Relaxed structures from a DFT study of interstitial H in HfSiO4 (I41/amd)

They can include metastable forms and reference structures, such as a clean host or a free molecule. Learned potentials proposed many of the starting structures, and made any amorphous part.

The perfect supercell (30 Hf, 120 O and 30 Si atoms), relaxed in DD-r2SCAN:
180
Lattice="9.8718 3.2906 8.9562 3.2906 -9.8718 -8.9562 -3.2906 9.8718 -8.9562" pbc="T T T"
O 0 0.436 -16.748
Si 0 1.645 -15.673
O 1.209 -1.645 -15.255
O 1.209 1.645 -14.599
Hf 3.291 1.645 -14.181
O 3.291 -0.436 -13.762
O 0 3.727 -13.106
Si 3.291 -1.645 -12.688
Hf 0 1.645 -12.688
O 2.081 -4.936 -12.27
O 2.081 1.645 -12.27
O 4.5 1.645 -12.27
O 2.081 -1.645 -11.613
O 4.5 -1.645 -11.613
Si 3.291 -4.936 -11.195
Si 3.291 1.645 -11.195
Hf 0 4.936 -11.195
O 0 0.436 -10.777
O 6.581 0.436 -10.777
O 0 2.855 -10.777
O 6.581 2.855 -10.777
O 3.291 -6.145 -10.121
O 3.291 -3.727 -10.121
O 3.291 0.436 -10.121
O 3.291 2.855 -10.121
Hf 3.291 -8.226 -9.703
Hf 3.291 -1.645 -9.703
Si 0 1.645 -9.703
Si 6.581 1.645 -9.703
Hf 3.291 4.936 -9.703
O 1.209 -1.645 -9.284
O 5.372 -1.645 -9.284
O -1.209 4.936 -9.284
O 1.209 4.936 -9.284
O 5.372 4.936 -9.284
O 5.372 -4.936 -8.628
O 1.209 1.645 -8.628
O 5.372 1.645 -8.628
O 7.791 1.645 -8.628
O -1.209 8.226 -8.628
Hf 3.291 -4.936 -8.21
Si 6.581 -1.645 -8.21
Hf 3.291 1.645 -8.21
Si 0 4.936 -8.21
Si 6.581 4.936 -8.21
O 3.291 -7.017 -7.792
O 3.291 -2.855 -7.792
O 3.291 -0.436 -7.792
O 3.291 3.727 -7.792
O 3.291 6.145 -7.792
O 6.581 -2.855 -7.135
O 6.581 -0.436 -7.135
O 0 3.727 -7.135
O 6.581 3.727 -7.135
O 0 6.145 -7.135
O 6.581 6.145 -7.135
Hf 6.581 -4.936 -6.717
Si 3.291 -1.645 -6.717
Hf 0 1.645 -6.717
Hf 6.581 1.645 -6.717
Si 3.291 4.936 -6.717
Hf 0 8.226 -6.717
O 2.081 -4.936 -6.299
O 4.5 -4.936 -6.299
O 2.081 1.645 -6.299
O 4.5 1.645 -6.299
O 8.662 1.645 -6.299
O 2.081 8.226 -6.299
O 4.5 8.227 -6.299
O 2.081 -1.645 -5.643
O 4.5 -1.645 -5.643
O 8.662 -1.645 -5.643
O 2.081 4.936 -5.643
O 4.5 4.936 -5.643
O 8.662 4.936 -5.643
Si 3.291 -4.936 -5.224
Hf 6.581 -1.645 -5.224
Si 3.291 1.645 -5.224
Si 9.872 1.645 -5.224
Hf 0 4.936 -5.224
Hf 6.581 4.936 -5.224
Si 3.291 8.226 -5.224
O 6.581 -6.145 -4.806
O 6.581 -3.727 -4.806
O 0 0.436 -4.806
O 6.581 0.436 -4.806
O 0 2.855 -4.806
O 6.581 2.855 -4.806
O 0 7.017 -4.806
O 6.581 7.017 -4.806
O 3.291 -3.727 -4.15
O 9.872 -3.727 -4.15
O 3.291 0.436 -4.15
O 9.872 0.436 -4.15
O 3.291 2.855 -4.15
O 9.872 2.855 -4.15
O 3.291 7.017 -4.15
O 3.291 9.436 -4.15
Si 6.581 -4.936 -3.732
Hf 3.291 -1.645 -3.732
Hf 9.872 -1.645 -3.732
Si 0 1.645 -3.732
Si 6.581 1.645 -3.732
Hf 3.291 4.936 -3.732
Si 6.581 8.226 -3.732
O 1.209 -1.645 -3.313
O 5.372 -1.645 -3.313
O 7.791 -1.645 -3.313
O 1.209 4.936 -3.313
O 5.372 4.936 -3.313
O 7.791 4.936 -3.313
O 5.372 -4.936 -2.657
O 7.791 -4.936 -2.657
O 1.209 1.645 -2.657
O 5.372 1.645 -2.657
O 7.791 1.645 -2.657
O 5.372 8.226 -2.657
O 7.791 8.227 -2.657
Hf 9.872 -4.936 -2.239
Si 6.581 -1.645 -2.239
Hf 3.291 1.645 -2.239
Hf 9.872 1.645 -2.239
Si 6.581 4.936 -2.239
Hf 3.291 8.226 -2.239
O 3.291 -2.855 -1.821
O 9.872 -2.855 -1.821
O 3.291 -0.436 -1.821
O 9.872 -0.436 -1.821
O 3.291 3.727 -1.821
O 3.291 6.145 -1.821
O 6.581 -2.855 -1.165
O 6.581 -0.436 -1.165
O 6.581 3.727 -1.165
O 6.581 6.145 -1.165
O 6.581 10.308 -1.165
Si 3.291 -1.645 -0.746
Si 9.872 -1.645 -0.746
Hf 6.581 1.645 -0.746
Si 3.291 4.936 -0.746
Hf 6.581 8.226 -0.746
O 11.081 -4.936 -0.328
O 2.081 1.645 -0.328
O 4.5 1.645 -0.328
O 8.662 1.645 -0.328
O 4.5 8.227 -0.328
O 4.5 -1.645 0.328
O 8.662 -1.645 0.328
O 11.081 -1.645 0.328
O 4.5 4.936 0.328
O 8.662 4.936 0.328
Hf 6.581 -1.645 0.746
Si 3.291 1.645 0.746
Si 9.872 1.645 0.746
Hf 6.581 4.936 0.746
Hf 6.581 11.517 0.746
O 6.581 0.436 1.165
O 6.581 2.855 1.165
O 6.581 7.017 1.165
O 6.581 9.436 1.165
O 3.291 0.436 1.821
O 9.872 0.436 1.821
O 3.291 2.855 1.821
O 9.872 2.855 1.821
Hf 9.872 -1.645 2.239
Si 6.581 1.645 2.239
Si 6.581 8.226 2.239
O 5.372 4.936 2.657
O 7.791 4.936 2.657
O 5.372 1.645 3.313
O 7.791 1.645 3.313
O 7.791 8.227 3.313
Hf 9.872 1.645 3.732
Si 6.581 4.936 3.732
O 9.872 -0.436 4.15
O 6.581 3.727 4.806
Hf 6.581 1.645 5.224
O 8.662 1.645 5.643
O 8.662 4.936 6.299
Si 9.872 1.645 6.717
O 9.872 2.855 7.792

The perfect supercell (30 Hf, 120 O and 30 Si atoms), relaxed in HISS:
180
Lattice="9.8718 3.2906 8.9562 3.2906 -9.8718 -8.9562 -3.2906 9.8718 -8.9562" pbc="T T T"
O 0 0.437 -16.748
Si 0 1.645 -15.673
O 1.208 -1.645 -15.255
O 1.208 1.645 -14.599
Hf 3.291 1.645 -14.181
O 3.291 -0.437 -13.763
O 0 3.727 -13.106
Si 3.291 -1.645 -12.688
Hf 0 1.645 -12.688
O 2.082 -4.936 -12.27
O 2.082 1.645 -12.27
O 4.499 1.645 -12.27
O 2.082 -1.645 -11.613
O 4.499 -1.645 -11.613
Si 3.291 -4.936 -11.195
Si 3.291 1.645 -11.195
Hf 0 4.936 -11.195
O 0 0.437 -10.777
O 6.581 0.437 -10.777
O 0 2.854 -10.777
O 6.581 2.854 -10.777
O 3.291 -6.144 -10.12
O 3.291 -3.727 -10.12
O 3.291 0.437 -10.12
O 3.291 2.854 -10.12
Hf 3.291 -8.226 -9.703
Hf 3.291 -1.645 -9.703
Si 0 1.645 -9.703
Si 6.581 1.645 -9.703
Hf 3.291 4.936 -9.703
O 1.208 -1.645 -9.285
O 5.373 -1.645 -9.285
O -1.208 4.936 -9.285
O 1.208 4.936 -9.285
O 5.373 4.936 -9.285
O 5.373 -4.936 -8.628
O 1.208 1.645 -8.628
O 5.373 1.645 -8.628
O 7.79 1.645 -8.628
O -1.208 8.226 -8.628
Hf 3.291 -4.936 -8.21
Si 6.581 -1.645 -8.21
Hf 3.291 1.645 -8.21
Si 0 4.936 -8.21
Si 6.581 4.936 -8.21
O 3.291 -7.018 -7.792
O 3.291 -2.854 -7.792
O 3.291 -0.437 -7.792
O 3.291 3.727 -7.792
O 3.291 6.144 -7.792
O 6.581 -2.854 -7.135
O 6.581 -0.437 -7.135
O 0 3.727 -7.135
O 6.581 3.727 -7.135
O 0 6.144 -7.135
O 6.581 6.144 -7.135
Hf 6.581 -4.936 -6.717
Si 3.291 -1.645 -6.717
Hf 0 1.645 -6.717
Hf 6.581 1.645 -6.717
Si 3.291 4.936 -6.717
Hf 0 8.226 -6.717
O 2.082 -4.936 -6.299
O 4.499 -4.936 -6.299
O 2.082 1.645 -6.299
O 4.499 1.645 -6.299
O 8.663 1.645 -6.299
O 2.082 8.226 -6.299
O 4.499 8.227 -6.299
O 2.082 -1.645 -5.642
O 4.499 -1.645 -5.642
O 8.663 -1.645 -5.642
O 2.082 4.936 -5.642
O 4.499 4.936 -5.642
O 8.663 4.936 -5.642
Si 3.291 -4.936 -5.224
Hf 6.581 -1.645 -5.224
Si 3.291 1.645 -5.224
Si 9.872 1.645 -5.224
Hf 0 4.936 -5.224
Hf 6.581 4.936 -5.224
Si 3.291 8.226 -5.224
O 6.581 -6.144 -4.806
O 6.581 -3.727 -4.806
O 0 0.437 -4.806
O 6.581 0.437 -4.806
O 0 2.854 -4.806
O 6.581 2.854 -4.806
O 0 7.018 -4.806
O 6.581 7.018 -4.806
O 3.291 -3.727 -4.15
O 9.872 -3.727 -4.15
O 3.291 0.437 -4.15
O 9.872 0.437 -4.15
O 3.291 2.854 -4.15
O 9.872 2.854 -4.15
O 3.291 7.018 -4.15
O 3.291 9.435 -4.15
Si 6.581 -4.936 -3.732
Hf 3.291 -1.645 -3.732
Hf 9.872 -1.645 -3.732
Si 0 1.645 -3.732
Si 6.581 1.645 -3.732
Hf 3.291 4.936 -3.732
Si 6.581 8.226 -3.732
O 1.208 -1.645 -3.314
O 5.373 -1.645 -3.314
O 7.79 -1.645 -3.314
O 1.208 4.936 -3.314
O 5.373 4.936 -3.314
O 7.79 4.936 -3.314
O 5.373 -4.936 -2.657
O 7.79 -4.936 -2.657
O 1.208 1.645 -2.657
O 5.373 1.645 -2.657
O 7.79 1.645 -2.657
O 5.373 8.226 -2.657
O 7.79 8.227 -2.657
Hf 9.872 -4.936 -2.239
Si 6.581 -1.645 -2.239
Hf 3.291 1.645 -2.239
Hf 9.872 1.645 -2.239
Si 6.581 4.936 -2.239
Hf 3.291 8.226 -2.239
O 3.291 -2.854 -1.821
O 9.872 -2.854 -1.821
O 3.291 -0.437 -1.821
O 9.872 -0.437 -1.821
O 3.291 3.727 -1.821
O 3.291 6.144 -1.821
O 6.581 -2.854 -1.164
O 6.581 -0.437 -1.164
O 6.581 3.727 -1.164
O 6.581 6.144 -1.164
O 6.581 10.309 -1.164
Si 3.291 -1.645 -0.746
Si 9.872 -1.645 -0.746
Hf 6.581 1.645 -0.746
Si 3.291 4.936 -0.746
Hf 6.581 8.226 -0.746
O 11.08 -4.936 -0.328
O 2.082 1.645 -0.328
O 4.499 1.645 -0.328
O 8.663 1.645 -0.328
O 4.499 8.227 -0.328
O 4.499 -1.645 0.328
O 8.663 -1.645 0.328
O 11.08 -1.645 0.328
O 4.499 4.936 0.328
O 8.663 4.936 0.328
Hf 6.581 -1.645 0.746
Si 3.291 1.645 0.746
Si 9.872 1.645 0.746
Hf 6.581 4.936 0.746
Hf 6.581 11.517 0.746
O 6.581 0.437 1.164
O 6.581 2.854 1.164
O 6.581 7.018 1.164
O 6.581 9.435 1.164
O 3.291 0.437 1.821
O 9.872 0.437 1.821
O 3.291 2.854 1.821
O 9.872 2.854 1.821
Hf 9.872 -1.645 2.239
Si 6.581 1.645 2.239
Si 6.581 8.226 2.239
O 5.373 4.936 2.657
O 7.79 4.936 2.657
O 5.373 1.645 3.314
O 7.79 1.645 3.314
O 7.79 8.227 3.314
Hf 9.872 1.645 3.732
Si 6.581 4.936 3.732
O 9.872 -0.437 4.15
O 6.581 3.727 4.806
Hf 6.581 1.645 5.224
O 8.663 1.645 5.642
O 8.663 4.936 6.299
Si 9.872 1.645 6.717
O 9.872 2.854 7.792

The perfect supercell (30 Hf, 120 O and 30 Si atoms), relaxed in r2SCAN:
180
Lattice="9.8718 3.2906 8.9562 3.2906 -9.8718 -8.9562 -3.2906 9.8718 -8.9562" pbc="T T T"
O 0 0.431 -16.749
Si 0 1.645 -15.673
O 1.215 -1.645 -15.257
O 1.215 1.645 -14.597
Hf 3.291 1.645 -14.181
O 3.291 -0.431 -13.764
O 0 3.721 -13.105
Si 3.291 -1.645 -12.688
Hf 0 1.645 -12.688
O 2.076 -4.936 -12.271
O 2.076 1.645 -12.271
O 4.505 1.645 -12.271
O 2.076 -1.645 -11.612
O 4.505 -1.645 -11.612
Si 3.291 -4.936 -11.195
Si 3.291 1.645 -11.195
Hf 0 4.936 -11.195
O 0 0.431 -10.779
O 6.581 0.431 -10.779
O 0 2.86 -10.779
O 6.581 2.86 -10.779
O 3.291 -6.151 -10.119
O 3.291 -3.721 -10.119
O 3.291 0.431 -10.119
O 3.291 2.86 -10.119
Hf 3.291 -8.226 -9.703
Hf 3.291 -1.645 -9.703
Si 0 1.645 -9.703
Si 6.581 1.645 -9.703
Hf 3.291 4.936 -9.703
O 1.215 -1.645 -9.286
O 5.367 -1.645 -9.286
O -1.215 4.936 -9.286
O 1.215 4.936 -9.286
O 5.367 4.936 -9.286
O 5.367 -4.936 -8.626
O 1.215 1.645 -8.626
O 5.367 1.645 -8.626
O 7.796 1.645 -8.626
O -1.215 8.226 -8.626
Hf 3.291 -4.936 -8.21
Si 6.581 -1.645 -8.21
Hf 3.291 1.645 -8.21
Si 0 4.936 -8.21
Si 6.581 4.936 -8.21
O 3.291 -7.012 -7.793
O 3.291 -2.86 -7.793
O 3.291 -0.431 -7.793
O 3.291 3.721 -7.793
O 3.291 6.151 -7.793
O 6.581 -2.86 -7.134
O 6.581 -0.431 -7.134
O 0 3.721 -7.134
O 6.581 3.721 -7.134
O 0 6.151 -7.134
O 6.581 6.151 -7.134
Hf 6.581 -4.936 -6.717
Si 3.291 -1.645 -6.717
Hf 0 1.645 -6.717
Hf 6.581 1.645 -6.717
Si 3.291 4.936 -6.717
Hf 0 8.226 -6.717
O 2.076 -4.936 -6.3
O 4.505 -4.936 -6.3
O 2.076 1.645 -6.3
O 4.505 1.645 -6.3
O 8.657 1.645 -6.3
O 2.076 8.226 -6.3
O 4.505 8.226 -6.3
O 2.076 -1.645 -5.641
O 4.505 -1.645 -5.641
O 8.657 -1.645 -5.641
O 2.076 4.936 -5.641
O 4.505 4.936 -5.641
O 8.657 4.936 -5.641
Si 3.291 -4.936 -5.224
Hf 6.581 -1.645 -5.224
Si 3.291 1.645 -5.224
Si 9.872 1.645 -5.224
Hf 0 4.936 -5.224
Hf 6.581 4.936 -5.224
Si 3.291 8.226 -5.224
O 6.581 -6.151 -4.808
O 6.581 -3.721 -4.808
O 0 0.431 -4.808
O 6.581 0.431 -4.808
O 0 2.86 -4.808
O 6.581 2.86 -4.808
O 0 7.012 -4.808
O 6.581 7.012 -4.808
O 3.291 -3.721 -4.148
O 9.872 -3.721 -4.148
O 3.291 0.431 -4.148
O 9.872 0.431 -4.148
O 3.291 2.86 -4.148
O 9.872 2.86 -4.148
O 3.291 7.012 -4.148
O 3.291 9.441 -4.148
Si 6.581 -4.936 -3.732
Hf 3.291 -1.645 -3.732
Hf 9.872 -1.645 -3.732
Si 0 1.645 -3.732
Si 6.581 1.645 -3.732
Hf 3.291 4.936 -3.732
Si 6.581 8.226 -3.732
O 1.215 -1.645 -3.315
O 5.367 -1.645 -3.315
O 7.796 -1.645 -3.315
O 1.215 4.936 -3.315
O 5.367 4.936 -3.315
O 7.796 4.936 -3.315
O 5.367 -4.936 -2.656
O 7.796 -4.936 -2.656
O 1.215 1.645 -2.656
O 5.367 1.645 -2.656
O 7.796 1.645 -2.656
O 5.367 8.226 -2.656
O 7.796 8.226 -2.656
Hf 9.872 -4.936 -2.239
Si 6.581 -1.645 -2.239
Hf 3.291 1.645 -2.239
Hf 9.872 1.645 -2.239
Si 6.581 4.936 -2.239
Hf 3.291 8.226 -2.239
O 3.291 -2.86 -1.822
O 9.872 -2.86 -1.822
O 3.291 -0.431 -1.822
O 9.872 -0.431 -1.822
O 3.291 3.721 -1.822
O 3.291 6.151 -1.822
O 6.581 -2.86 -1.163
O 6.581 -0.431 -1.163
O 6.581 3.721 -1.163
O 6.581 6.151 -1.163
O 6.581 10.302 -1.163
Si 3.291 -1.645 -0.746
Si 9.872 -1.645 -0.746
Hf 6.581 1.645 -0.746
Si 3.291 4.936 -0.746
Hf 6.581 8.226 -0.746
O 11.086 -4.936 -0.33
O 2.076 1.645 -0.33
O 4.505 1.645 -0.33
O 8.657 1.645 -0.33
O 4.505 8.226 -0.33
O 4.505 -1.645 0.33
O 8.657 -1.645 0.33
O 11.086 -1.645 0.33
O 4.505 4.936 0.33
O 8.657 4.936 0.33
Hf 6.581 -1.645 0.746
Si 3.291 1.645 0.746
Si 9.872 1.645 0.746
Hf 6.581 4.936 0.746
Hf 6.581 11.517 0.746
O 6.581 0.431 1.163
O 6.581 2.86 1.163
O 6.581 7.012 1.163
O 6.581 9.441 1.163
O 3.291 0.431 1.822
O 9.872 0.431 1.822
O 3.291 2.86 1.822
O 9.872 2.86 1.822
Hf 9.872 -1.645 2.239
Si 6.581 1.645 2.239
Si 6.581 8.226 2.239
O 5.367 4.936 2.656
O 7.796 4.936 2.656
O 5.367 1.645 3.315
O 7.796 1.645 3.315
O 7.796 8.226 3.315
Hf 9.872 1.645 3.732
Si 6.581 4.936 3.732
O 9.872 -0.431 4.148
O 6.581 3.721 4.808
Hf 6.581 1.645 5.224
O 8.657 1.645 5.641
O 8.657 4.936 6.3
Si 9.872 1.645 6.717
O 9.872 2.86 7.793

A periodic cell (1 H, 30 Hf, 120 O and 30 Si atoms, net moment 1 μB), relaxed in HSE06:
181
Lattice="9.8718 3.2906 8.9562 3.2906 -9.8718 -8.9562 -3.2906 9.8718 -8.9562" pbc="T T T"
O 0.004 0.434 -16.754
Si 0.003 1.645 -15.677
O 1.215 -1.651 -15.262
O 1.217 1.645 -14.603
Hf 3.295 1.643 -14.183
O 3.294 -0.433 -13.767
O 0.003 3.727 -13.116
Si 3.293 -1.642 -12.688
Hf 0.007 1.64 -12.698
O 2.082 -4.935 -12.269
O 2.09 1.643 -12.283
O 4.509 1.645 -12.271
O 2.083 -1.646 -11.61
O 4.505 -1.642 -11.611
Si 3.294 -4.935 -11.193
Si 3.294 1.645 -11.198
Hf 0.009 4.95 -11.213
O 0.023 0.435 -10.786
O 6.588 0.433 -10.78
O 0.014 2.837 -10.837
O 6.584 2.857 -10.781
O 3.293 -6.147 -10.118
O 3.294 -3.723 -10.117
O 3.29 0.435 -10.118
O 3.289 2.857 -10.12
Hf 3.294 -8.227 -9.701
Hf 3.292 -1.644 -9.703
Si 6.584 1.646 -9.703
Si 0.002 1.652 -9.705
Hf 3.292 4.935 -9.703
O 1.214 -1.647 -9.286
O 5.371 -1.643 -9.288
O 1.21 4.93 -9.295
O 5.371 4.934 -9.287
O -1.222 5.085 -9.288
H -0.663 3.29 -8.957
O 5.372 -4.937 -8.627
O 5.37 1.645 -8.628
O 7.794 1.649 -8.625
O 1.209 1.65 -8.618
O -1.209 8.222 -8.63
Hf 3.292 -4.934 -8.213
Si 6.581 -1.645 -8.21
Hf 3.292 1.646 -8.211
Si 0.002 4.928 -8.208
Si 6.583 4.935 -8.21
O 3.292 -7.014 -7.796
O 3.295 -2.855 -7.796
O 3.291 -0.432 -7.794
O 3.29 3.724 -7.793
O 3.291 6.145 -7.796
O 6.582 -2.857 -7.134
O 6.585 -0.434 -7.134
O 0.014 3.743 -7.077
O 6.583 3.723 -7.133
O 0.023 6.145 -7.128
O 6.584 6.146 -7.134
Hf 6.583 -4.936 -6.718
Si 3.294 -1.644 -6.718
Hf 0.009 1.63 -6.701
Hf 6.585 1.646 -6.718
Si 3.294 4.936 -6.715
Hf 0.004 8.22 -6.72
O 2.082 -4.93 -6.308
O 4.506 -4.931 -6.307
O 2.084 1.644 -6.298
O 4.506 1.646 -6.303
O 8.663 1.649 -6.303
O 2.083 8.228 -6.303
O 4.506 8.223 -6.302
O 8.664 -1.659 -5.644
O 2.085 -1.649 -5.637
O 4.507 -1.643 -5.642
O 2.09 4.939 -5.63
O 4.509 4.936 -5.641
O 8.663 4.934 -5.645
Si 3.294 -4.934 -5.232
Hf 6.587 -1.645 -5.226
Si 3.298 1.647 -5.223
Si 9.875 1.641 -5.227
Hf 0.007 4.94 -5.216
Hf 6.586 4.934 -5.225
Si 3.294 8.227 -5.225
O 6.587 -6.147 -4.813
O 6.586 -3.725 -4.812
O 0.006 0.432 -4.806
O 6.59 0.434 -4.811
O 0.004 2.853 -4.798
O 6.58 2.856 -4.809
O 0.004 7.018 -4.808
O 6.588 7.012 -4.811
O 3.296 -3.724 -4.151
O 9.879 2.852 -4.15
O 9.878 -3.724 -4.146
O 3.295 0.435 -4.147
O 9.871 0.432 -4.149
O 3.298 2.858 -4.146
O 3.294 7.017 -4.146
O 3.297 9.438 -4.147
Si 6.588 -4.936 -3.735
Hf 3.297 -1.64 -3.733
Hf 9.876 -1.644 -3.732
Si 0.004 1.642 -3.725
Si 6.586 1.644 -3.732
Hf 3.296 4.938 -3.732
Si 6.587 8.222 -3.732
O 1.216 -1.648 -3.315
O 5.376 -1.642 -3.321
O 7.798 -1.647 -3.318
O 1.217 4.938 -3.311
O 5.374 4.949 -3.314
O 7.796 4.922 -3.32
O 5.374 -4.934 -2.66
O 7.796 -4.937 -2.655
O 5.373 1.639 -2.656
O 7.796 1.649 -2.653
O 5.375 8.221 -2.654
O 7.798 8.222 -2.655
O 1.216 1.642 -2.65
Hf 9.875 -4.936 -2.239
Si 6.586 -1.646 -2.241
Hf 3.295 1.646 -2.237
Hf 9.876 1.65 -2.238
Si 6.588 4.934 -2.239
Hf 3.291 8.227 -2.241
O 9.874 -2.857 -1.824
O 3.311 -2.846 -1.84
O 3.292 -0.43 -1.824
O 9.873 -0.432 -1.824
O 3.296 3.725 -1.824
O 3.292 6.15 -1.823
O 6.583 -2.859 -1.164
O 6.586 -0.435 -1.163
O 6.561 3.721 -1.166
O 6.618 6.145 -1.156
O 6.569 10.309 -1.165
Si 3.295 -1.645 -0.75
Si 9.874 -1.645 -0.748
Hf 6.584 1.643 -0.747
Si 3.292 4.937 -0.748
Hf 6.573 8.237 -0.749
O 11.085 -4.936 -0.331
O 2.082 1.648 -0.33
O 4.505 1.642 -0.333
O 8.663 1.649 -0.327
O 4.503 8.221 -0.331
O 4.506 -1.645 0.328
O 8.662 -1.648 0.33
O 11.085 -1.646 0.329
O 8.649 4.785 0.33
O 4.504 4.942 0.33
Hf 6.584 -1.647 0.745
Si 3.295 1.644 0.746
Si 9.876 1.643 0.749
Hf 6.574 4.923 0.748
Hf 6.583 11.517 0.745
O 6.586 0.429 1.161
O 6.57 2.851 1.163
O 6.617 7.015 1.155
O 6.561 9.44 1.164
O 3.295 0.432 1.822
O 9.873 0.428 1.823
O 9.892 2.845 1.839
O 3.299 2.857 1.822
Hf 9.874 -1.648 2.236
Si 6.583 1.639 2.24
Si 6.588 8.226 2.238
O 5.375 4.94 2.652
O 7.799 4.938 2.654
O 5.374 1.639 3.319
O 7.797 1.645 3.314
O 7.796 8.237 3.319
Hf 9.877 1.638 3.733
Si 6.587 4.938 3.732
O 9.875 -0.437 4.148
O 6.585 3.725 4.806
Hf 6.585 1.646 5.223
O 8.664 1.649 5.636
O 8.664 4.93 6.306
Si 9.873 1.649 6.715
O 9.876 2.858 7.794
